Relaxed structures from a DFT study of these cases:
- the reaction O-H* + Hf(OtBu)4 → O-Hf(OtBu)3* + tBuOH (Hf(OtBu)4 = tetrakis(tert-butoxo)hafnium) at a full inhibitor layer of acetic acid (bound by AcOH + OH* → C2H3O2* + H2O; 3.4 per nm²), less one molecule per cell, on amorphous SiO2 with 4.1 OH per nm²
- tetrakis(tert-butoxo)hafnium adsorbed on a full inhibitor layer of acetic acid (bound by AcOH + OH* → C2H3O2* + H2O; 3.4 per nm²), less one molecule per cell, on amorphous SiO2 with 4.1 OH per nm²
- the reaction [C2H3O2]* + Hf(OtBu)4 → OtBu* + [C2H3O2]Hf(OtBu)3 (Hf(OtBu)4 = tetrakis(tert-butoxo)hafnium) at a full inhibitor layer of acetic acid (bound by AcOH + OH* → C2H3O2* + H2O; 3.4 per nm²), less one molecule per cell, on amorphous SiO2 with 4.1 OH per nm²
- the reaction [C2H3O2]* + Hf(OtBu)4 → OtBu* + [C2H3O2]Hf(OtBu)3 (Hf(OtBu)4 = tetrakis(tert-butoxo)hafnium) at a full inhibitor layer of acetic acid (bound by AcOH + OH* → C2H3O2* + H2O; 3.4 per nm²) on amorphous SiO2 with 4.1 OH per nm²
- the reaction O-H* + Hf(OtBu)4 → O-Hf(OtBu)3* + tBuOH (Hf(OtBu)4 = tetrakis(tert-butoxo)hafnium) at a full inhibitor layer of acetic acid (bound by AcOH + OH* → C2H3O2* + H2O; 3.4 per nm²) on amorphous SiO2 with 4.1 OH per nm²
- tetrakis(tert-butoxo)hafnium adsorbed on a full inhibitor layer of acetic acid (bound by AcOH + OH* → C2H3O2* + H2O; 3.4 per nm²) on amorphous SiO2 with 4.1 OH per nm²

They can include metastable forms and reference structures, such as a clean host or a free molecule. Learned potentials proposed many of the starting structures, and made any amorphous part.

A slab (C24H56HfO68Si29), relaxed in r2SCAN+rVV10 with the first 34 atoms held:
178
Lattice="12.0481 0 0 -0.1842 12.0409 0 0 0 32.5" pbc="T T F"
H 6.495 8.504 6
H 1.397 2.37 6.221
H 5.891 4.253 6.189
H 11.44 11.547 6.236
O 0.269 11.591 6.618
O 0.771 2.226 6.933
O 8.161 3.645 7.092
H 10.633 4.226 7.212
Si 6.606 3.958 7.436
Si 6.571 8.685 7.449
Si 0.771 0.764 7.654
O 7.192 10.182 7.744
H 2.94 4.14 7.884
Si 9.444 3.98 8.027
O 5.941 2.668 8.148
O 7.549 7.546 8.092
O 5.076 8.57 8.086
O 2.237 0.405 8.21
O 6.488 5.182 8.481
O 9.145 0.083 8.704
O 11.695 0.874 8.784
O 9.067 5.368 8.81
O 3.884 10.753 8.875
O 9.703 2.679 8.951
Si 7.654 6.183 8.968
Si 7.948 10.878 9.001
Si 3.326 0.06 9.347
Si 10.2 1.178 9.301
Si 4.285 9.267 9.312
O 8.806 9.659 9.647
O 2.968 8.441 9.835
O 6.863 11.426 10.101
O 5.329 9.28 10.562
O 2.308 11.819 10.685
Si 2.996 4.296 9.328
O 2.993 5.89 9.481
O 4.473 1.163 9.663
Si 5.352 2.522 9.66
O 4.367 3.748 9.987
O 1.783 3.569 10.121
O 7.306 6.462 10.521
Si 2.841 7.027 10.587
O 6.527 2.659 10.784
O 10.336 1.096 10.904
Si 9.199 9.475 11.216
O 1.411 6.803 11.314
O 10.69 9.99 11.472
O 11.733 3.277 11.569
O 4.131 7.043 11.59
Si 1.304 3.313 11.653
O 9 7.966 11.748
Si 7.107 11.485 11.712
O 9.045 3.174 11.758
Si 10.457 2.359 11.926
Si 4.964 8.412 11.922
Si 7.602 2.463 11.976
Si 7.655 7.086 11.963
Si 1.995 0.297 12.126
O 7.904 0.884 12.053
O 8.195 10.377 12.094
O 1.965 1.926 12.205
O 0.311 11.819 12.321
O 6.398 7.968 12.527
O 1.752 4.574 12.593
Si 1.221 6.104 12.78
Si 11.441 10.586 12.771
O 5.88 11.273 12.753
O 3.989 9.265 12.886
O 7.932 5.933 13.052
O 0.287 9.346 13.289
O 2.729 11.622 13.254
O 10.733 1.793 13.403
O 11.745 6.092 13.361
O 7.086 2.834 13.48
O 1.971 7.203 13.729
O 10.403 11.204 13.868
Si 3.341 10.295 13.961
H 5.649 4.685 14.056
H 5.186 6.364 14.255
Si 1.158 8.479 14.345
Si 5.889 11.372 14.394
Si 10.293 0.657 14.461
O 9.243 4.235 14.53
Si 8.557 5.684 14.518
O 8.719 0.96 14.74
O 6.147 0.867 14.845
Si 7.394 1.88 14.77
C 5.244 5.402 14.772
Si 11.277 6.521 14.868
O 9.69 6.808 14.855
O 2.267 9.513 14.897
O 7.128 10.427 14.933
O 4.51 10.778 14.948
H 4.25 5.103 15.096
H 9.51 3.85 15.396
O 0.063 7.833 15.363
O 1.604 4.892 15.454
O 7.433 5.865 15.707
H 9.34 9.405 15.66
O 11.124 0.751 15.842
C 6.148 5.545 15.949
O 11.513 5.313 15.967
O 7.391 2.726 16.182
C 0.658 4.706 16.18
C 7.589 10.488 16.216
H 10.85 1.463 16.432
C 8.631 9.46 16.486
H 8.144 8.483 16.56
O 9.52 2.953 16.829
H 5.032 8.251 16.799
H 2.959 6.848 16.956
O 7.163 11.292 17.007
C 8.37 2.66 17.119
O 5.762 5.436 17.091
H 4.172 9.731 17.249
H 3.834 3.281 17.297
H 1.458 3.129 17.355
C 0.643 3.845 17.393
H 1.975 8.263 17.397
H 9.136 9.679 17.423
H 4.991 1.957 17.5
H 11.723 3.363 17.516
C 4.695 8.86 17.645
H 3.279 1.674 17.833
H 9.766 7.069 17.762
C 2.609 7.464 17.788
C 4.085 2.41 17.908
H 10.143 5.379 18.11
H 5.572 9.205 18.198
H 7.568 1.175 18.335
H 0.786 4.494 18.261
C 7.922 2.205 18.442
H 2.005 6.839 18.451
C 10.058 6.372 18.551
C 3.795 8.037 18.563
H 7.064 2.803 18.773
H 11.037 6.672 18.937
O 7.787 5.924 19.056
O 4.538 6.965 19.088
H 8.738 2.256 19.158
C 4.313 2.83 19.361
O 5.38 3.759 19.394
H 2.855 4.421 19.38
H 2.706 9.741 19.358
Hf 5.894 5.651 19.489
H 8.467 8.432 19.469
C 9.002 6.349 19.65
C 3.301 8.9 19.723
H 5.561 1.109 19.79
H 2.198 2.852 19.904
C 3.072 3.507 19.94
C 4.693 1.619 20.211
C 8.805 7.741 20.246
H 3.869 0.902 20.257
H 9.549 4.363 20.297
H 4.151 9.294 20.285
H 2.687 8.302 20.399
C 9.402 5.353 20.738
H 9.734 8.127 20.674
H 3.253 3.781 20.982
H 8.047 7.706 21.031
H 4.937 1.937 21.226
H 10.332 5.653 21.228
O 5.997 5.89 21.398
H 8.613 5.285 21.488
H 3.494 5.923 22.248
H 4.179 7.549 22.358
C 5.597 5.969 22.747
H 4.932 3.915 22.792
C 4.188 6.555 22.807
H 6.563 7.878 23.05
H 6.627 4.138 23.248
C 5.624 4.561 23.337
H 7.592 6.482 23.413
C 6.577 6.878 23.487
H 3.837 6.631 23.839
H 5.339 4.568 24.391
H 6.313 6.958 24.544

A slab (C8H20O64Si29), relaxed in r2SCAN+rVV10 with the first 34 atoms held:
121
Lattice="12.0481 0 0 -0.1842 12.0409 0 0 0 27.5" pbc="T T F"
H 6.495 8.504 6
H 1.397 2.37 6.221
H 5.891 4.253 6.189
H 11.44 11.547 6.235
O 0.269 11.591 6.618
O 0.771 2.226 6.933
O 8.161 3.645 7.092
H 10.633 4.226 7.212
Si 6.606 3.958 7.436
Si 6.571 8.685 7.449
Si 0.771 0.764 7.654
O 7.192 10.182 7.743
H 2.94 4.14 7.884
Si 9.444 3.98 8.027
O 5.941 2.668 8.148
O 7.549 7.546 8.092
O 5.076 8.57 8.086
O 2.237 0.405 8.21
O 6.488 5.182 8.481
O 9.145 0.083 8.704
O 11.695 0.874 8.784
O 9.067 5.368 8.81
O 3.884 10.753 8.875
O 9.703 2.679 8.951
Si 7.654 6.183 8.968
Si 7.948 10.878 9
Si 3.326 0.06 9.347
Si 10.2 1.178 9.301
Si 4.285 9.267 9.312
O 8.806 9.659 9.647
O 2.968 8.441 9.835
O 6.863 11.426 10.101
O 5.329 9.28 10.562
O 2.308 11.819 10.685
Si 2.997 4.298 9.327
O 2.992 5.892 9.477
O 4.471 1.165 9.663
Si 5.35 2.524 9.656
O 4.367 3.75 9.985
O 1.788 3.57 10.125
O 7.313 6.461 10.522
Si 2.841 7.026 10.587
O 6.535 2.664 10.763
O 10.337 1.099 10.905
Si 9.204 9.484 11.217
O 1.41 6.791 11.314
O 10.69 10.008 11.489
O 11.739 3.279 11.564
O 4.134 7.04 11.586
Si 1.31 3.311 11.656
O 9.007 7.974 11.743
Si 7.108 11.489 11.712
O 9.047 3.181 11.754
Si 10.459 2.367 11.922
Si 4.971 8.407 11.921
Si 7.599 2.475 11.962
Si 7.668 7.087 11.961
Si 2.006 0.292 12.133
O 7.893 0.893 12.053
O 8.201 10.387 12.093
O 1.97 1.922 12.207
O 0.325 11.814 12.348
O 6.408 7.964 12.522
O 1.759 4.569 12.601
Si 1.225 6.1 12.786
Si 11.424 10.605 12.799
O 5.886 11.261 12.754
O 3.997 9.256 12.889
O 7.968 5.936 13.045
O 0.236 9.351 13.347
O 2.753 11.619 13.255
O 10.735 1.815 13.403
O 7.056 2.867 13.448
O 11.759 6.067 13.395
O 1.969 7.218 13.717
O 10.385 11.249 13.881
Si 3.356 10.288 13.965
H 5.598 4.841 14.058
H 5.166 6.52 14.321
Si 1.155 8.481 14.359
Si 5.896 11.379 14.393
Si 10.261 0.703 14.471
Si 8.557 5.705 14.528
O 9.219 4.234 14.564
O 8.691 1.032 14.734
Si 7.348 1.92 14.744
O 6.118 0.884 14.809
C 5.213 5.541 14.802
Si 11.294 6.507 14.899
O 9.712 6.807 14.872
O 2.27 9.515 14.895
O 7.155 10.478 14.955
O 4.532 10.753 14.957
H 4.219 5.246 15.127
H 9.509 3.883 15.426
O 0.097 7.805 15.4
O 1.579 4.912 15.477
O 7.439 5.929 15.694
H 9.447 9.569 15.713
O 11.053 0.816 15.873
O 11.494 5.306 16.03
C 6.131 5.623 15.978
O 7.233 2.802 16.131
C 0.645 4.695 16.21
C 7.652 10.58 16.225
H 8.226 8.553 16.449
H 10.667 1.451 16.489
C 8.686 9.543 16.493
O 9.307 2.921 16.97
O 7.27 11.423 16.996
O 5.808 5.492 17.124
C 8.102 2.88 17.154
H 1.404 3.008 17.25
C 0.663 3.79 17.395
H 9.131 9.704 17.471
H 11.724 3.38 17.593
H 0.956 4.387 18.263
C 7.436 2.944 18.475
H 6.726 3.773 18.464
H 6.865 2.023 18.617
H 8.171 3.066 19.264

A slab (C8H20O64Si29), relaxed in r2SCAN+rVV10 with the first 34 atoms held:
121
Lattice="12.0481 0 0 -0.1842 12.0409 0 0 0 27.5" pbc="T T F"
H 6.495 8.504 6
H 1.397 2.37 6.221
H 5.891 4.253 6.189
H 11.44 11.547 6.235
O 0.269 11.591 6.618
O 0.771 2.226 6.933
O 8.161 3.645 7.092
H 10.633 4.226 7.212
Si 6.606 3.958 7.436
Si 6.571 8.685 7.449
Si 0.771 0.764 7.654
O 7.192 10.182 7.743
H 2.94 4.14 7.884
Si 9.444 3.98 8.027
O 5.941 2.668 8.148
O 7.549 7.546 8.092
O 5.076 8.57 8.086
O 2.237 0.405 8.21
O 6.488 5.182 8.481
O 9.145 0.083 8.704
O 11.695 0.874 8.784
O 9.067 5.368 8.81
O 3.884 10.753 8.875
O 9.703 2.679 8.951
Si 7.654 6.183 8.968
Si 7.948 10.878 9
Si 3.326 0.06 9.347
Si 10.2 1.178 9.301
Si 4.285 9.267 9.312
O 8.806 9.659 9.647
O 2.968 8.441 9.835
O 6.863 11.426 10.101
O 5.329 9.28 10.562
O 2.308 11.819 10.685
Si 2.997 4.296 9.328
O 2.99 5.891 9.477
O 4.47 1.165 9.661
Si 5.351 2.524 9.656
O 4.369 3.751 9.986
O 1.788 3.565 10.124
O 7.313 6.461 10.521
Si 2.84 7.026 10.587
O 6.537 2.661 10.762
O 10.339 1.1 10.905
Si 9.203 9.483 11.217
O 1.409 6.793 11.313
O 10.689 10.007 11.489
O 11.74 3.279 11.567
O 4.134 7.04 11.584
Si 1.312 3.31 11.656
O 9.007 7.972 11.742
Si 7.107 11.488 11.712
O 9.047 3.18 11.754
Si 10.46 2.367 11.925
Si 4.97 8.406 11.92
Si 7.6 2.472 11.962
Si 7.668 7.085 11.961
Si 2.005 0.291 12.133
O 7.896 0.891 12.053
O 8.198 10.384 12.093
O 1.97 1.921 12.207
O 0.322 11.814 12.346
O 6.408 7.963 12.522
O 1.762 4.571 12.595
Si 1.225 6.1 12.784
Si 11.423 10.605 12.799
O 5.884 11.263 12.753
O 3.996 9.255 12.889
O 7.968 5.932 13.042
O 0.236 9.353 13.347
O 2.75 11.616 13.254
O 10.735 1.816 13.408
O 7.052 2.864 13.446
O 11.758 6.066 13.39
O 1.968 7.219 13.715
O 10.38 11.249 13.877
Si 3.354 10.285 13.966
H 5.62 4.814 14.054
H 5.13 6.482 14.297
Si 1.153 8.48 14.359
Si 5.894 11.377 14.393
Si 10.256 0.701 14.472
Si 8.553 5.703 14.527
O 9.213 4.231 14.567
O 8.686 1.035 14.736
Si 7.342 1.92 14.746
O 6.115 0.883 14.81
C 5.211 5.51 14.789
Si 11.293 6.502 14.896
O 9.711 6.801 14.87
O 2.268 9.513 14.895
O 7.156 10.476 14.949
O 4.531 10.751 14.956
H 4.225 5.188 15.117
H 9.493 3.876 15.43
O 0.093 7.802 15.396
O 1.577 4.907 15.45
O 7.431 5.935 15.687
H 9.458 9.587 15.719
O 11.048 0.807 15.874
O 11.497 5.296 16.021
C 6.119 5.639 15.968
O 7.219 2.808 16.129
C 0.644 4.675 16.181
C 7.645 10.572 16.223
H 8.237 8.546 16.421
H 10.664 1.442 16.491
C 8.686 9.539 16.489
O 9.286 2.925 16.986
O 7.251 11.405 16.997
H 1.381 2.937 17.144
O 5.786 5.548 17.114
C 8.08 2.899 17.159
C 0.666 3.735 17.337
H 9.116 9.689 17.476
H 11.722 3.345 17.553
H 1.005 4.296 18.213
H 6.716 3.857 18.435
C 7.398 3.004 18.471
H 6.795 2.106 18.624
H 8.127 3.118 19.269

A slab (C8H20O64Si29), relaxed in r2SCAN+rVV10 with the first 34 atoms held:
121
Lattice="12.0481 0 0 -0.1842 12.0409 0 0 0 27.5" pbc="T T F"
H 6.495 8.504 6
H 1.397 2.37 6.221
H 5.891 4.253 6.189
H 11.44 11.547 6.235
O 0.269 11.591 6.618
O 0.771 2.226 6.933
O 8.161 3.645 7.092
H 10.633 4.226 7.212
Si 6.606 3.958 7.436
Si 6.571 8.685 7.449
Si 0.771 0.764 7.654
O 7.192 10.182 7.743
H 2.94 4.14 7.884
Si 9.444 3.98 8.027
O 5.941 2.668 8.148
O 7.549 7.546 8.092
O 5.076 8.57 8.086
O 2.237 0.405 8.21
O 6.488 5.182 8.481
O 9.145 0.083 8.704
O 11.695 0.874 8.784
O 9.067 5.368 8.81
O 3.884 10.753 8.875
O 9.703 2.679 8.951
Si 7.654 6.183 8.968
Si 7.948 10.878 9
Si 3.326 0.06 9.347
Si 10.2 1.178 9.301
Si 4.285 9.267 9.312
O 8.806 9.659 9.647
O 2.968 8.441 9.835
O 6.863 11.426 10.101
O 5.329 9.28 10.562
O 2.308 11.819 10.685
Si 3.009 4.296 9.326
O 3.03 5.893 9.446
O 4.47 1.162 9.657
Si 5.353 2.515 9.655
O 4.373 3.743 9.99
O 1.795 3.604 10.146
O 7.315 6.454 10.523
Si 2.862 7.018 10.56
O 6.532 2.632 10.766
O 10.32 1.096 10.905
O 1.411 6.789 11.246
Si 9.199 9.481 11.22
O 11.718 3.277 11.524
O 10.673 10.022 11.52
O 4.139 7.026 11.575
O 9.02 3.179 11.749
Si 1.284 3.312 11.659
O 9.011 7.967 11.737
Si 7.098 11.476 11.713
Si 10.436 2.375 11.91
Si 4.973 8.396 11.916
Si 7.583 2.454 11.977
Si 7.675 7.078 11.964
Si 1.991 0.285 12.135
O 7.887 0.872 12.091
O 8.179 10.365 12.093
O 1.95 1.922 12.203
O 0.308 11.816 12.36
O 6.406 7.946 12.523
O 1.68 4.581 12.627
Si 1.158 6.126 12.704
O 5.86 11.225 12.73
Si 11.381 10.636 12.84
O 3.977 9.228 12.879
O 7.994 5.93 13.047
O 11.674 6.168 13.257
O 2.732 11.594 13.253
O 10.709 1.864 13.399
O 0.177 9.375 13.411
O 7.03 2.853 13.451
O 1.907 7.184 13.701
O 10.333 11.305 13.897
H 5.572 4.933 14.042
Si 3.341 10.261 13.959
H 4.964 6.535 14.426
Si 1.115 8.465 14.366
Si 5.893 11.334 14.371
Si 10.285 0.775 14.511
Si 8.506 5.71 14.562
O 9.074 4.213 14.714
O 6.142 0.834 14.776
Si 7.322 1.927 14.769
C 5.146 5.541 14.841
Si 11.294 6.455 14.823
O 8.723 1.127 14.853
O 9.716 6.745 14.93
O 2.264 9.469 14.886
O 7.167 10.438 14.909
O 4.527 10.716 14.943
H 4.207 5.115 15.186
O 0.079 7.74 15.401
H 9.174 3.896 15.647
O 11.771 5.093 15.598
O 7.359 6.083 15.66
H 9.465 9.636 15.724
O 11.202 0.863 15.82
C 6.094 5.668 15.99
O 7.025 2.805 16.12
H 11.414 1.725 16.217
C 7.586 10.507 16.211
H 8.299 8.531 16.429
C 8.692 9.549 16.488
C 11.645 4.551 16.836
O 11.874 3.381 16.993
O 7.082 11.264 16.999
O 5.82 5.493 17.142
C 7.736 3 17.249
O 8.885 3.391 17.21
H 9.1 9.732 17.477
H 10.227 5.886 17.676
C 11.223 5.501 17.909
H 11.905 6.352 17.945
H 6.023 3.26 18.442
H 6.724 1.644 18.488
C 6.964 2.71 18.48
H 11.193 4.99 18.866
H 7.536 2.982 19.361

A slab (C8H20O64Si29), relaxed in r2SCAN+rVV10 with the first 34 atoms held:
121
Lattice="12.0481 0 0 -0.1842 12.0409 0 0 0 27.5" pbc="T T F"
H 6.495 8.504 6
H 1.397 2.37 6.221
H 5.891 4.253 6.189
H 11.44 11.547 6.235
O 0.269 11.591 6.618
O 0.771 2.226 6.933
O 8.161 3.645 7.092
H 10.633 4.226 7.212
Si 6.606 3.958 7.436
Si 6.571 8.685 7.449
Si 0.771 0.764 7.654
O 7.192 10.182 7.743
H 2.94 4.14 7.884
Si 9.444 3.98 8.027
O 5.941 2.668 8.148
O 7.549 7.546 8.092
O 5.076 8.57 8.086
O 2.237 0.405 8.21
O 6.488 5.182 8.481
O 9.145 0.083 8.704
O 11.695 0.874 8.784
O 9.067 5.368 8.81
O 3.884 10.753 8.875
O 9.703 2.679 8.951
Si 7.654 6.183 8.968
Si 7.948 10.878 9
Si 3.326 0.06 9.347
Si 10.2 1.178 9.301
Si 4.285 9.267 9.312
O 8.806 9.659 9.647
O 2.968 8.441 9.835
O 6.863 11.426 10.101
O 5.329 9.28 10.562
O 2.308 11.819 10.685
Si 3.006 4.295 9.326
O 3.019 5.892 9.447
O 4.469 1.163 9.658
Si 5.352 2.517 9.657
O 4.371 3.744 9.987
O 1.794 3.597 10.145
O 7.311 6.459 10.517
Si 2.861 7.018 10.561
O 6.525 2.634 10.776
O 10.319 1.096 10.906
O 1.408 6.794 11.249
Si 9.201 9.487 11.218
O 11.715 3.273 11.525
O 10.676 10.027 11.519
O 4.14 7.022 11.57
Si 1.282 3.309 11.659
O 9.017 7.972 11.73
Si 7.1 11.481 11.713
O 9.015 3.182 11.757
Si 10.431 2.375 11.91
Si 4.981 8.386 11.916
Si 7.577 2.458 11.988
Si 7.685 7.077 11.953
Si 1.997 0.283 12.137
O 7.889 0.876 12.09
O 8.181 10.369 12.093
O 1.948 1.919 12.208
O 0.317 11.808 12.373
O 6.416 7.939 12.519
O 1.672 4.579 12.626
Si 1.154 6.125 12.704
O 5.865 11.239 12.738
Si 11.383 10.631 12.843
O 3.986 9.225 12.875
O 8.053 5.917 13.005
O 11.671 6.17 13.265
O 2.744 11.593 13.254
O 10.7 1.87 13.404
O 0.166 9.365 13.422
O 7.033 2.845 13.47
O 1.905 7.181 13.701
O 10.334 11.303 13.895
Si 3.349 10.254 13.953
Si 1.115 8.459 14.368
Si 5.893 11.341 14.377
Si 10.282 0.77 14.507
Si 8.49 5.746 14.543
O 6.141 0.833 14.81
Si 7.328 1.924 14.785
O 8.983 4.243 14.78
Si 11.295 6.449 14.833
O 8.718 1.099 14.851
O 9.717 6.751 14.946
O 2.266 9.466 14.882
O 7.189 10.456 14.905
O 4.535 10.702 14.945
O 7.151 6.276 15.368
O 0.089 7.728 15.413
O 11.753 5.073 15.592
H 9.178 3.908 15.689
H 9.009 8.973 15.709
O 11.198 0.853 15.82
H 11.416 1.712 16.217
O 7.083 2.756 16.186
C 7.579 10.503 16.209
C 8.825 9.723 16.472
H 9.667 10.421 16.476
C 7.064 6.37 16.709
H 5.814 8.091 16.678
C 11.714 4.529 16.837
H 4.953 6.57 16.773
O -0.038 3.373 16.979
O 6.964 11.131 17.035
O 9.076 3.109 17.146
C 5.834 7.101 17.139
C 7.901 2.828 17.256
O 7.902 5.901 17.443
H 8.766 9.276 17.464
H 10.209 5.667 17.784
C 11.273 5.451 17.924
H 11.817 6.396 17.874
H 5.803 7.188 18.221
H 6.916 1.482 18.529
C 7.213 2.535 18.539
H 6.301 3.129 18.609
H 11.413 4.975 18.89
H 7.874 2.736 19.376

A slab (C24H56HfO68Si29), relaxed in r2SCAN+rVV10 with the first 34 atoms held:
178
Lattice="12.0481 0 0 -0.1842 12.0409 0 0 0 32.5" pbc="T T F"
H 6.495 8.504 6
H 1.397 2.37 6.221
H 5.891 4.253 6.189
H 11.44 11.547 6.236
O 0.269 11.591 6.618
O 0.771 2.226 6.933
O 8.161 3.645 7.092
H 10.633 4.226 7.212
Si 6.606 3.958 7.436
Si 6.571 8.685 7.449
Si 0.771 0.764 7.654
O 7.192 10.182 7.744
H 2.94 4.14 7.884
Si 9.444 3.98 8.027
O 5.941 2.668 8.148
O 7.549 7.546 8.092
O 5.076 8.57 8.086
O 2.237 0.405 8.21
O 6.488 5.182 8.481
O 9.145 0.083 8.704
O 11.695 0.874 8.784
O 9.067 5.368 8.81
O 3.884 10.753 8.875
O 9.703 2.679 8.951
Si 7.654 6.183 8.968
Si 7.948 10.878 9.001
Si 3.326 0.06 9.347
Si 10.2 1.178 9.301
Si 4.285 9.267 9.312
O 8.806 9.659 9.647
O 2.968 8.441 9.835
O 6.863 11.426 10.101
O 5.329 9.28 10.562
O 2.308 11.819 10.685
Si 3.009 4.294 9.329
O 3.021 5.891 9.453
O 4.471 1.161 9.657
Si 5.355 2.513 9.653
O 4.375 3.74 9.994
O 1.793 3.603 10.148
O 7.305 6.469 10.51
Si 2.856 7.018 10.565
O 6.556 2.624 10.739
O 10.336 1.098 10.91
Si 9.195 9.509 11.228
O 1.406 6.778 11.264
O 11.742 3.255 11.574
O 4.142 7.023 11.57
O 10.64 10.092 11.578
Si 1.308 3.3 11.669
O 9.037 7.979 11.718
Si 7.082 11.484 11.714
O 9.046 3.167 11.763
Si 7.7 7.096 11.931
Si 4.986 8.387 11.917
Si 10.457 2.348 11.956
Si 7.604 2.448 11.953
Si 1.997 0.275 12.137
O 7.905 0.868 12.091
O 8.13 10.342 12.096
O 1.989 1.912 12.191
O 0.31 11.838 12.404
O 6.424 7.932 12.515
O 1.729 4.572 12.632
Si 1.176 6.106 12.726
O 5.831 11.281 12.724
O 4.006 9.205 12.899
Si 11.35 10.694 12.91
O 8.045 5.918 12.972
O 2.747 11.553 13.221
O 11.713 6.063 13.346
O 7.003 2.869 13.402
O 10.707 1.865 13.457
H 5.534 5.459 13.486
O 0.129 9.399 13.459
O 1.895 7.207 13.698
Si 3.357 10.243 13.961
O 10.336 11.374 13.987
H 4.117 6.046 14.397
Si 1.099 8.484 14.372
Si 5.884 11.357 14.369
C 5.115 5.625 14.48
Si 8.509 5.71 14.493
Si 10.289 0.848 14.661
Si 7.283 1.984 14.743
H 3.42 2.471 14.677
O 9.076 4.211 14.665
O 6.143 0.854 14.805
O 7.194 10.469 14.833
O 8.693 1.245 14.922
H 1.669 2.685 14.926
Si 11.289 6.446 14.874
O 9.707 6.74 14.909
O 2.259 9.475 14.886
O 4.52 10.742 14.945
H 2.384 1.067 14.99
H 5.083 4.645 14.96
C 2.549 2.115 15.235
C 5.989 6.544 15.269
O 0.085 7.73 15.413
O 7.267 6.052 15.496
H 9.22 3.881 15.57
H 9.458 9.755 15.746
O 11.667 5.141 15.814
O 5.667 7.587 15.754
O 11.063 1.023 16.013
O 6.779 2.986 15.985
C 7.459 10.373 16.169
H 8.38 8.499 16.358
C 8.663 9.549 16.463
H 3.695 4.182 16.581
H 4.874 1.855 16.749
C 2.741 2.245 16.739
H 1.947 4.251 16.807
H 3.88 0.415 16.922
C 7.323 3.592 17.024
C 11.262 4.714 17.027
O 6.751 10.915 16.979
C 2.855 3.725 17.106
C 3.967 1.465 17.204
O 8.532 3.603 17.212
O 11.439 3.558 17.328
O 1.613 1.693 17.362
H 5.72 4.942 17.383
H 9.818 6.238 17.427
H 2.007 10.394 17.385
H -0.111 8.948 17.532
H 9.001 9.742 17.478
H 9.211 1.969 17.836
Hf 11.888 1.26 17.941
C 6.341 4.24 17.938
C 10.65 5.735 17.925
H 3.003 3.864 18.179
H 11.396 6.501 18.151
H 4.058 1.516 18.292
H 5.669 3.482 18.344
O 9.631 1.316 18.419
O 11.853 11.425 18.391
C 1.995 10.461 18.474
H 6.992 1.603 18.648
C -0.079 9.061 18.616
H 6.861 4.758 18.738
H 10.306 5.261 18.837
H 2.449 11.411 18.759
H 2.601 9.648 18.879
H 7.192 11.952 18.927
H 0.492 8.232 19.043
H 10.947 9.014 19.002
C 0.562 10.393 18.993
C 7.439 0.906 19.362
H 1.055 4.448 19.53
C 8.874 1.28 19.687
H 2.664 2.459 19.674
O 0.068 2.011 19.764
H 8.451 3.402 19.755
H 9.336 11.295 19.989
H 6.836 0.939 20.272
C 8.967 2.647 20.349
H 10.014 2.928 20.447
C 9.526 0.203 20.528
C 0.693 4.192 20.528
C 0.54 10.561 20.511
H 11.698 4.505 20.609
C 2.281 2.267 20.674
H 10.555 0.47 20.759
C 0.811 2.682 20.752
H 0.9 11.554 20.779
H 2.389 1.2 20.875
H 11.574 10.449 20.896
H 1.177 9.814 20.991
H 8.508 2.614 21.338
H 1.274 4.751 21.265
H 2.883 2.817 21.401
H 8.967 0.083 21.458
C 0.259 2.318 22.133
H 11.263 2.622 22.229
H 0.317 1.238 22.287
H 0.833 2.808 22.922
